Relaxed structures: C2/m NbAs2(20-1) on Pnma TiSi(001)

4 cells of NbAs2(20-1) on 4 of TiSi(001), with [112] along [010]; the film is strained by +2.9% and −1.8% in the plane and −0.1% along its normal. The learned potential PET-MAD placed the film on the substrate, for up to three pairs of terminations. DFT then relaxed up to 6 Å on each side of the interface, with the rest of the substrate held and the rest of the film rigid, and the same atoms of each slab alone.

The interface (48 As, 24 Nb, 40 Si and 40 Ti atoms), relaxed in r2SCAN+rVV10:
152
Lattice="-7.2539 0 0 -3.6269 -12.9997 0 0 0 38.4" pbc="T T F"
Si -8.162 -12.784 6.83
Si -4.535 -12.784 6.83
Si -8.162 -6.284 6.83
Si -4.535 -6.284 6.83
Ti -9.977 -11.092 6.928
Ti -6.35 -11.092 6.928
Ti -6.35 -4.592 6.928
Ti -2.723 -4.592 6.928
Si -8.163 -9.445 7.755
Si -4.536 -9.445 7.755
Si -4.536 -2.946 7.755
Si -0.909 -2.946 7.755
Ti -6.349 -7.617 7.99
Ti -2.722 -7.617 7.99
Ti -6.349 -1.117 7.99
Ti -2.722 -1.117 7.99
Ti -8.162 -11.836 9.278
Ti -4.535 -11.836 9.278
Si -9.975 -10.018 9.313
Si -6.348 -10.018 9.313
Ti -8.162 -5.337 9.278
Ti -4.535 -5.337 9.278
Si -6.348 -3.519 9.313
Si -2.721 -3.519 9.313
Ti -8.161 -8.597 10.438
Ti -4.534 -8.597 10.438
Si -6.348 -6.786 10.389
Si -2.721 -6.786 10.389
Ti -4.534 -2.097 10.438
Ti -0.907 -2.097 10.438
Si -6.348 -0.286 10.389
Si -2.721 -0.286 10.389
Ti -9.974 -10.892 11.726
Ti -6.347 -10.892 11.726
Ti -6.347 -4.393 11.726
Ti -2.72 -4.393 11.726
Si -8.161 -12.713 11.808
Si -4.534 -12.713 11.808
Si -8.161 -6.214 11.808
Si -4.534 -6.214 11.808
Si -8.161 -9.464 12.858
Si -4.534 -9.464 12.858
Ti -2.721 -7.651 12.928
Ti -6.346 -7.643 12.941
Si -4.534 -2.964 12.858
Si -0.907 -2.964 12.858
Ti -6.344 -1.141 12.939
Ti -2.717 -1.147 12.927
Ti -8.146 -11.857 14.228
Ti -4.513 -11.858 14.215
Ti -8.169 -5.362 14.222
Ti -4.551 -5.362 14.224
Si -9.972 -10.044 14.346
Si -6.341 -10.035 14.32
Si -6.346 -3.537 14.304
Si -2.717 -3.537 14.297
Si -2.754 -6.775 15.333
Si -2.681 -0.278 15.327
Ti -8.179 -8.538 15.372
Si -6.364 -6.771 15.372
Ti -4.517 -2.111 15.444
Si -6.322 -0.264 15.371
Ti -4.545 -8.621 15.507
Ti -0.884 -2.114 15.459
Ti -6.282 -10.903 16.729
Ti -6.363 -4.414 16.682
Ti -2.756 -4.371 16.675
Si -8.068 -12.716 16.826
Ti -9.947 -10.911 16.824
Si -8.237 -6.168 16.84
Si -4.547 -6.205 16.826
Si -4.488 -12.701 16.873
Si -8.089 -9.517 17.667
Ti -2.599 -1.283 17.78
Ti -6.277 -1.164 17.831
Ti -2.756 -7.753 17.85
Ti -6.439 -7.567 17.936
Si -0.885 -3.092 17.902
Si -4.537 -3.029 17.913
Si -4.597 -9.552 18.01
As -9.408 -12.008 19.59
As -5.803 -11.168 19.642
As -7.274 -5.459 19.668
As -8.303 -8.659 19.835
As -4.695 -7.714 19.815
As -3.89 -4.454 19.857
As -6.446 -2.246 20.002
As -3.097 -1.28 20.151
Nb -3.424 -9.905 20.525
Nb -2.44 -6.575 20.635
Nb -1.53 -3.368 20.616
Nb -0.689 -0.171 20.655
Nb -7.845 -10.592 21.585
Nb -6.872 -7.311 21.618
Nb -5.975 -4.112 21.692
Nb -5.137 -0.787 21.739
As -5.442 -9.466 22.205
As -6.356 -12.634 22.261
As -4.501 -6.193 22.263
As -3.62 -2.922 22.271
As -10.25 -11.698 22.477
As -9.302 -8.47 22.494
As -8.333 -5.232 22.496
As -7.51 -1.987 22.561
As -8.119 -10.523 24.366
As -7.221 -7.276 24.37
As -6.295 -4.024 24.401
As -5.395 -0.769 24.407
As -5.636 -12.828 24.615
As -4.73 -9.579 24.615
As -3.823 -6.329 24.615
As -2.916 -3.079 24.615
Nb -10.504 -11.684 25.216
Nb -9.598 -8.434 25.216
Nb -8.691 -5.184 25.216
Nb -7.784 -1.934 25.216
Nb -7.688 -12.343 26.305
Nb -6.781 -9.093 26.305
Nb -5.874 -5.843 26.305
Nb -4.968 -2.593 26.305
As -5.304 -11.203 26.901
As -4.397 -7.953 26.901
As -3.491 -4.703 26.901
As -2.584 -1.453 26.901
As -9.186 -10.25 27.13
As -8.279 -7 27.13
As -7.373 -3.75 27.13
As -6.466 -0.5 27.13
As -7.963 -12.315 28.998
As -7.056 -9.066 28.998
As -6.149 -5.816 28.998
As -5.243 -2.566 28.998
As -4.606 -11.355 29.272
As -3.699 -8.105 29.272
As -2.792 -4.855 29.272
As -1.886 -1.605 29.272
Nb -9.468 -10.219 29.844
Nb -8.561 -6.969 29.844
Nb -7.655 -3.719 29.844
Nb -6.748 -0.469 29.844
Nb -6.66 -10.897 30.895
Nb -5.753 -7.647 30.895
Nb -4.847 -4.397 30.895
Nb -3.94 -1.147 30.895
As -4.332 -9.771 31.489
As -3.426 -6.521 31.489
As -2.519 -3.271 31.489
As -1.612 -0.021 31.489
As -8.957 -12.068 31.721
As -8.05 -8.818 31.721
As -7.143 -5.569 31.721
As -6.237 -2.319 31.721

The strained slab of C2/m NbAs2(20-1) alone (48 As and 24 Nb atoms), relaxed in r2SCAN+rVV10:
72
Lattice="-7.2539 0 0 -3.6269 -12.9997 0 0 0 25.6" pbc="T T F"
As -9.178 -12.007 6.798
As -8.271 -8.757 6.798
As -7.364 -5.507 6.798
As -6.458 -2.257 6.799
As -5.655 -11.065 7.056
As -4.748 -7.815 7.056
As -3.841 -4.565 7.055
As -2.934 -1.315 7.055
Nb -3.317 -9.928 7.674
Nb -2.41 -6.678 7.674
Nb -1.504 -3.428 7.674
Nb -0.597 -0.178 7.674
Nb -7.821 -10.603 8.702
Nb -6.914 -7.353 8.702
Nb -6.007 -4.103 8.702
Nb -5.1 -0.853 8.702
As -6.319 -12.702 9.227
As -5.412 -9.452 9.227
As -4.505 -6.202 9.227
As -3.599 -2.953 9.227
As -10.174 -11.755 9.553
As -9.267 -8.505 9.553
As -8.361 -5.255 9.553
As -7.454 -2.005 9.553
As -8.079 -10.555 11.431
As -7.173 -7.306 11.431
As -6.266 -4.056 11.431
As -5.359 -0.806 11.431
As -5.606 -12.859 11.662
As -4.699 -9.609 11.662
As -3.793 -6.359 11.662
As -2.886 -3.109 11.662
Nb -10.474 -11.714 12.263
Nb -9.567 -8.464 12.263
Nb -8.661 -5.214 12.263
Nb -7.754 -1.964 12.263
Nb -7.658 -12.373 13.352
Nb -6.751 -9.123 13.352
Nb -5.844 -5.873 13.352
Nb -4.937 -2.623 13.352
As -5.274 -11.233 13.948
As -4.367 -7.983 13.948
As -3.461 -4.733 13.948
As -2.554 -1.483 13.948
As -9.156 -10.28 14.177
As -8.249 -7.03 14.177
As -7.342 -3.78 14.177
As -6.436 -0.53 14.177
As -7.933 -12.346 16.045
As -7.026 -9.096 16.045
As -6.119 -5.846 16.045
As -5.212 -2.596 16.045
As -4.576 -11.385 16.319
As -3.669 -8.135 16.319
As -2.762 -4.885 16.319
As -1.856 -1.635 16.319
Nb -9.438 -10.249 16.891
Nb -8.531 -7 16.891
Nb -7.625 -3.75 16.891
Nb -6.718 -0.5 16.891
Nb -6.63 -10.927 17.942
Nb -5.723 -7.677 17.942
Nb -4.817 -4.428 17.942
Nb -3.91 -1.178 17.942
As -4.302 -9.801 18.536
As -3.396 -6.551 18.536
As -2.489 -3.301 18.536
As -1.582 -0.051 18.536
As -8.927 -12.099 18.768
As -8.02 -8.849 18.768
As -7.113 -5.599 18.768
As -6.207 -2.349 18.768
